Relaxed crystal structures

LiSr3TaO6 (R-3c), relaxed in HSE06:
{"group": "R-3c", "cell": {"a": 9.81, "c": 11.168}, "sites": [["Li", "6a", 0, 0, 0.25], ["Sr", "18e", 0.3507, 0, 0.25], ["Ta", "6b", 0, 0, 0], ["O", "36f", 0.0252, 0.176, 0.396]]}

LiSr3NbO6 (R-3c), relaxed in HSE06:
{"group": "R-3c", "cell": {"a": 9.792, "c": 11.149}, "sites": [["Li", "6a", 0, 0, 0.25], ["Sr", "18e", 0.352, 0, 0.25], ["Nb", "6b", 0, 0, 0], ["O", "36f", 0.0248, 0.1758, 0.396]]}

BaTi(BO3)2 (R-3), relaxed in HSE06:
{"group": "R-3", "cell": {"a": 5.009, "c": 16.682}, "sites": [["Ti", "3a", 0, 0, 0], ["Ba", "3b", 0, 0, 0.5], ["B", "6c", 0, 0, 0.2676], ["O", "18f", 0.3573, 0.2306, 0.0688]]}

Li2Ti(BO3)2 (R-3), relaxed in HSE06:
{"group": "R-3", "cell": {"a": 4.715, "c": 15.313}, "sites": [["Li", "6c", 0, 0, 0.2011], ["Ti", "3a", 0, 0, 0], ["B", "6c", 0, 0, 0.4085], ["O", "18f", 0.0241, 0.3974, 0.2563]]}

LiHgB3O6 (C2/m), relaxed in HSE06:
{"group": "C2/m", "cell": {"a": 12.352, "b": 8.035, "c": 6.517, "beta": 100.09}, "sites": [["Hg", "4g", 0, 0.28, 0], ["Li", "4i", 0.4255, 0, 0.3489], ["B", "8j", 0.1669, 0.1493, 0.7908], ["B", "4i", 0.3177, 0, 0.6846], ["O", "8j", 0.1174, 0.2947, 0.8242], ["O", "4i", 0.1197, 0, 0.8364], ["O", "8j", 0.2624, 0.1483, 0.7131], ["O", "4i", 0.4183, 0, 0.6428]]}

LiHgB3O6 (P21/c), relaxed in HSE06:
{"group": "P2_1/c", "cell": {"a": 17.494, "b": 4.361, "c": 6.773, "beta": 95.4}, "sites": [["Li", "4e", 0.4821, 0.7123, 0.3655], ["Hg", "4e", 0.1749, 0.0061, 0.0686], ["B", "4e", 0.0343, 0.1916, 0.2232], ["B", "4e", 0.315, 0.6749, 0.4134], ["B", "4e", 0.3875, 0.1806, 0.378], ["O", "4e", 0.0229, 0.879, 0.2216], ["O", "4e", 0.1017, 0.3033, 0.1719], ["O", "4e", 0.2481, 0.7903, 0.4649], ["O", "4e", 0.3248, 0.3621, 0.4065], ["O", "4e", 0.3744, 0.8621, 0.3675], ["O", "4e", 0.4587, 0.2757, 0.3636]]}

LiHgB3O6 (C2/m), relaxed in HSE06:
{"group": "C2/m", "cell": {"a": 12.575, "b": 8.094, "c": 8.201, "beta": 130.41}, "sites": [["Hg", "4e", 0.25, 0.25, 0], ["Li", "4i", 0.9939, 0, 0.3442], ["B", "8j", 0.4739, 0.1496, 0.7798], ["B", "4i", 0.275, 0, 0.692], ["O", "8j", 0.5441, 0.291, 0.8184], ["O", "4i", 0.5387, 0, 0.8081], ["O", "8j", 0.3449, 0.1478, 0.7214], ["O", "4i", 0.1545, 0, 0.6478]]}

LiHgB3O6 (P-1), relaxed in HSE06:
{"group": "P-1", "cell": {"a": 4.844, "b": 7.371, "c": 11.189, "alpha": 97.61, "beta": 126.55, "gamma": 70.33}, "sites": [["Hg", "2i", -0.0733, 0.2827, 0.9024], ["Li", "2i", 0.2044, 0.5986, 0.3918], ["B", "2i", -0.1136, 0.3153, 0.1591], ["B", "2i", -0.0683, 0.0257, 0.2548], ["B", "2i", 0.7681, 0.3314, 0.345], ["O", "2i", -0.0928, 0.4053, 0.0689], ["O", "2i", 0.0107, 0.831, 0.2564], ["O", "2i", -0.0875, 0.1221, 0.1497], ["O", "2i", -0.1687, 0.4174, 0.2593], ["O", "2i", -0.1402, 0.1291, 0.3481], ["O", "2i", 0.625, 0.4364, 0.4094]]}

LiHgB3O6 (P21/c), relaxed in r2SCAN:
{"group": "P2_1/c", "cell": {"a": 17.39, "b": 4.357, "c": 6.516, "beta": 98.07}, "sites": [["Li", "4e", 0.4806, 0.7139, 0.3624], ["Hg", "4e", 0.1742, 0.0087, 0.0708], ["B", "4e", 0.0339, 0.1962, 0.222], ["B", "4e", 0.3134, 0.675, 0.4148], ["B", "4e", 0.3855, 0.1809, 0.3752], ["O", "4e", 0.0237, 0.8819, 0.2225], ["O", "4e", 0.1005, 0.3132, 0.1681], ["O", "4e", 0.2477, 0.7949, 0.471], ["O", "4e", 0.3226, 0.3609, 0.4075], ["O", "4e", 0.3727, 0.8611, 0.3661], ["O", "4e", 0.4566, 0.278, 0.357]]}

LiHgB3O6 (P21/c), relaxed in HSE06:
{"group": "P2_1/c", "cell": {"a": 18.109, "b": 4.358, "c": 6.775, "beta": 105.6}, "sites": [["Li", "4e", 0.4823, 0.7207, 0.6099], ["Hg", "4e", 0.1745, 0.0049, 0.1523], ["B", "4e", 0.0343, 0.1921, 0.2394], ["B", "4e", 0.3143, 0.6794, 0.5651], ["B", "4e", 0.3872, 0.1853, 0.5684], ["O", "4e", 0.0227, 0.8794, 0.2317], ["O", "4e", 0.1016, 0.3036, 0.2203], ["O", "4e", 0.2476, 0.7941, 0.5852], ["O", "4e", 0.3239, 0.3666, 0.5599], ["O", "4e", 0.3741, 0.8668, 0.5502], ["O", "4e", 0.4587, 0.28, 0.5961]]}

LiHgB3O6 (P21), relaxed in HSE06:
{"group": "P2_1", "cell": {"a": 17.436, "b": 4.346, "c": 3.55, "beta": 91.73}, "sites": [["Li", "2a", 0.484, 0.7123, 0.2418], ["Hg", "2a", 0.1739, -0.037, 0.623], ["B", "2a", 0.0334, 0.1756, 0.9235], ["B", "2a", 0.3154, 0.751, 0.3368], ["B", "2a", 0.3886, 0.2443, 0.2594], ["O", "2a", 0.0257, 0.8633, 0.9765], ["O", "2a", 0.0988, 0.2805, 0.7751], ["O", "2a", 0.2489, 0.6447, 0.4704], ["O", "2a", 0.3239, 0.0634, 0.2859], ["O", "2a", 0.376, 0.5634, 0.2519], ["O", "2a", 0.4607, 0.1495, 0.2441]]}
